Relaxed surfaces of BaSrBiInS5 (Cmc21)

Miller indices refer to the conventional cell with roughly a = 4.1 Å, b = 18.1 Å, c = 12.6 Å. A slab's termination, or an adsorbate's site, needn't be the most stable one. Unless it was free, the lattice is the bulk crystal's, which may come from another functional.

A (010) slab (4 Ba, 4 Bi, 4 In, 20 S and 4 Sr atoms), relaxed in r2SCAN+rVV10:
36
Lattice="4.0938 0 0 0 12.6518 0 0 0 34.3342" pbc="T T F"
S 0 1.056 8.044
In 0 3.211 9
S 2.047 4.689 9.084
Ba 2.047 0.03 10.081
S 0 10.131 10.688
Sr 2.047 7.996 11.013
S 0 2.333 11.553
Bi 2.047 4.22 11.992
S 0 6.169 12.009
Bi 0 10.65 13.319
S 2.047 12.501 13.271
S 2.047 8.678 13.947
Sr 0 1.671 14.74
S 2.047 3.945 14.683
Ba 0 6.335 15.183
S 0 11.033 16.324
In 2.047 9.629 16.393
S 2.047 1.126 16.93
S 2.047 7.451 17.404
In 2.047 3.304 17.941
S 0 4.707 18.01
Ba 0 0.009 19.151
Sr 0 7.997 19.594
S 2.047 10.271 19.651
S 2.047 2.352 20.387
Bi 0 4.324 21.015
S 2.047 6.175 21.063
Bi 2.047 10.546 22.343
S 0 12.495 22.325
S 0 8.659 22.782
Sr 2.047 1.67 23.321
S 0 3.805 23.646
Ba 2.047 6.356 24.254
In 0 9.537 25.334
S 2.047 11.015 25.25
S 0 7.382 26.291

A (010) slab (4 Ba, 4 Bi, 4 In, 20 S and 4 Sr atoms), relaxed in r2SCAN+rVV10 with the first 16 atoms held:
36
Lattice="4.0938 0 0 0 12.6518 0 0 0 32.6523" pbc="T T F"
S 2.047 4.686 12.61
In 0 3.279 12.723
Ba 2.047 0.001 13.799
Sr 2.047 7.936 14.19
S 0 10.239 14.377
S 0 2.312 15.099
Bi 2.047 4.287 15.694
S 0 6.17 15.684
Bi 0 10.613 16.958
S 2.047 12.496 16.968
S 2.047 8.638 17.553
S 2.047 3.913 18.276
Sr 0 1.61 18.462
Ba 0 6.327 18.853
In 2.047 9.605 19.929
S 0 11.011 20.042
S 0 12.6 7.991
Bi 2.047 10.828 8.065
S 0 8.692 8.425
S 0 3.987 9.366
Sr 2.047 1.904 9.552
Ba 2.047 6.166 9.748
S 2.047 10.953 10.745
In 0 9.457 10.781
S 0 1.09 11.658
S 0 7.437 12.027
S 2.047 1.111 20.625
S 2.047 7.416 20.994
In 2.047 3.131 21.871
S 0 4.627 21.907
Ba 0 12.492 22.904
Sr 0 8.23 23.101
S 2.047 10.313 23.286
S 2.047 2.366 24.228
Bi 0 4.502 24.587
S 2.047 6.274 24.662

A (021) slab (4 Ba, 4 Bi, 4 In, 20 S and 4 Sr atoms), relaxed in r2SCAN+rVV10 with the first 14 atoms held:
36
Lattice="4.0938 0 0 2.0469 15.5603 0 0 0 30.2116" pbc="T T F"
Bi 2.047 0.74 12.436
In 2.047 7.53 12.784
S 2.047 14.349 13.102
Ba 4.094 11.713 13.391
Ba 4.094 4.239 13.817
S 2.047 1.94 14.753
S 2.047 6.459 14.946
S 2.047 10.087 15.265
S 4.094 13.43 16.059
Sr 4.094 0.175 16.245
Sr 4.094 8.105 16.455
S 4.094 4.543 17.062
Bi 2.047 11.893 17.147
In 2.047 3.465 17.973
S 4.094 4.441 7.969
S 2.047 8.073 8.5
Sr 2.047 2.985 9.363
Sr 4.094 9.977 9.372
Bi 4.094 6.405 9.523
S 4.094 15.034 9.547
In 2.047 14.003 10.561
S 2.047 11.572 10.708
S 4.094 2.246 11.37
S 2.047 5.383 11.377
S 4.094 8.758 12.073
S 2.047 1.023 18.199
S 4.094 10.616 18.647
S 2.047 7.447 18.697
S 2.047 13.959 19.5
Bi 4.094 6.103 20.025
In 4.094 12.663 20.277
Ba 4.094 1.44 20.462
S 2.047 3.774 20.482
Ba 2.047 9.514 21.217
S 4.094 7.359 22.113
S 4.094 11.608 22.359

A (112) slab (8 Ba, 8 Bi, 8 In, 40 S and 8 Sr atoms), relaxed in r2SCAN+rVV10 with the first 25 atoms held:
72
Lattice="9.2868 0 0 1.8046 14.9616 0 0 0 29.065" pbc="T T F"
S 9.178 4.509 12.224
S 8.632 8.685 12.232
S 5.044 10.222 12.244
S 8.137 1.156 12.31
S 2.77 7.289 12.266
Bi 2.899 4.484 13.011
Sr 6.05 7.488 13.268
S 2.438 1.827 13.693
S 5.417 4.496 13.692
Ba 5.529 1.321 14.199
Sr 2.335 14.405 14.16
In 7.932 12.319 14.339
S 5.615 13.416 14.412
In 8.837 4.62 14.684
S 2.065 11.37 14.653
Ba 1.051 8.331 14.946
Bi 4.583 10.75 14.935
S 7.591 10.05 15.297
S 8.276 2.378 15.6
S 1.868 5.158 15.643
S 7.73 6.554 15.609
S 4.142 8.091 15.62
S 9.039 13.986 15.687
Bi 1.996 2.352 16.388
Sr 5.148 5.356 16.644
S 2.19 0.569 7.955
Ba 2.83 12.709 8.246
Bi 6.335 14.83 8.324
In 1.342 8.884 8.457
S 8.146 1.828 8.659
S 9.385 10.874 8.654
S 9.667 14.726 8.652
S 9.876 6.622 8.821
S 3.624 9.469 8.905
S 5.844 12.342 8.884
Bi 3.747 6.569 9.861
Sr 6.932 9.716 9.967
S 3.386 3.968 10.361
S 6.226 6.729 10.35
Sr 1.302 1.619 10.604
Ba 6.478 3.531 10.763
S 4.753 0.568 10.85
In 8.908 14.407 10.987
In 9.659 6.732 11.286
S 2.935 13.505 11.287
Ba 1.947 10.544 11.638
Bi 5.43 12.858 11.647
S 8.442 12.148 11.89
S 4.533 2.333 16.97
S 3.388 14.63 17.125
Sr 10.641 12.34 17.548
S 4.766 11.299 17.706
Ba 6.564 14.166 17.722
In 7.043 10.079 17.778
S 1.143 9.148 17.993
In 7.924 2.45 18.131
Ba 9.335 6.078 18.387
Bi 3.736 8.554 18.456
S 1.081 3.069 18.926
S 7.467 0.269 19.009
S 6.733 4.363 19.011
S 6.699 7.965 18.951
S 3.316 5.971 19.06
S 8.083 11.753 19.254
Bi 0.988 0.178 19.675
Sr 4.106 3.044 19.73
S 3.565 0.136 20.435
S 2.328 12.627 20.351
Sr 10.213 10.207 20.625
Ba 5.176 11.868 20.748
In 5.095 6.784 21.103
S 3.598 9.158 21.127

A (061) slab (8 Ba, 8 Bi, 8 In, 40 S and 8 Sr atoms), relaxed in r2SCAN+rVV10 with the first 33 atoms held:
72
Lattice="4.0938 0 0 2.0469 39.0215 0 0 0 27.0054" pbc="T T F"
S 4.094 33.619 11.238
S 4.094 5.31 11.346
Ba 2.047 7.792 11.348
S 2.047 12.625 11.416
S 4.094 15.479 11.357
Bi 4.094 38.236 11.447
S 2.047 19.155 11.53
In 4.094 11.23 11.633
S 4.094 29.731 11.565
Bi 2.047 31.79 11.685
In 4.094 17.813 11.967
S 4.094 24.967 11.959
Sr 2.047 3.113 12.062
Sr 2.047 22.683 12.313
S 2.047 36.454 12.483
S 4.094 9.422 13.231
Ba 2.047 14.875 13.774
S 2.047 27.764 13.956
S 4.094 21.312 14.175
S 4.094 3.172 14.294
S 2.047 32.026 14.283
Ba 4.094 34.507 14.285
S 2.047 0.318 14.353
Bi 4.094 25.93 14.384
S 2.047 6.849 14.467
S 4.094 17.425 14.502
Bi 2.047 19.483 14.622
In 2.047 37.945 14.57
In 4.094 5.507 14.904
S 4.094 12.661 14.896
Sr 4.094 29.828 14.999
Sr 2.047 10.377 15.25
S 2.047 24.147 15.42
Ba 4.094 0.79 8.243
S 4.094 13.595 8.196
S 2.047 6.839 8.409
S 4.094 17.85 8.445
S 2.047 24.906 8.399
S 4.094 28.015 8.378
Ba 2.047 20.035 8.568
Bi 4.094 5.141 8.742
Bi 2.047 11.903 8.741
S 2.047 31.817 8.702
S 2.047 2.86 8.769
In 4.094 30.289 8.949
S 4.094 37.241 8.965
Sr 2.047 15.871 9.148
S 4.094 9.947 9.535
In 4.094 24.108 9.481
Sr 2.047 35.048 9.727
S 4.094 21.769 10.195
Ba 2.047 27.346 10.649
S 4.094 0.999 11.203
S 2.047 36.082 16.09
Ba 2.047 2.49 16.733
S 4.094 8.894 17.016
S 2.047 15.406 17.028
S 4.094 26.96 17.07
S 2.047 19.613 17.239
S 2.047 29.996 17.189
In 2.047 32.315 17.245
Bi 2.047 7.231 17.326
Ba 4.094 22.334 17.274
S 4.094 5.104 17.372
Bi 4.094 13.224 17.438
Sr 4.094 17.402 17.382
S 4.094 33.738 17.51
In 2.047 25.598 17.597
S 4.094 0.387 17.716
Sr 4.094 37.395 17.721
S 2.047 11.558 17.951
S 2.047 23.738 19.07
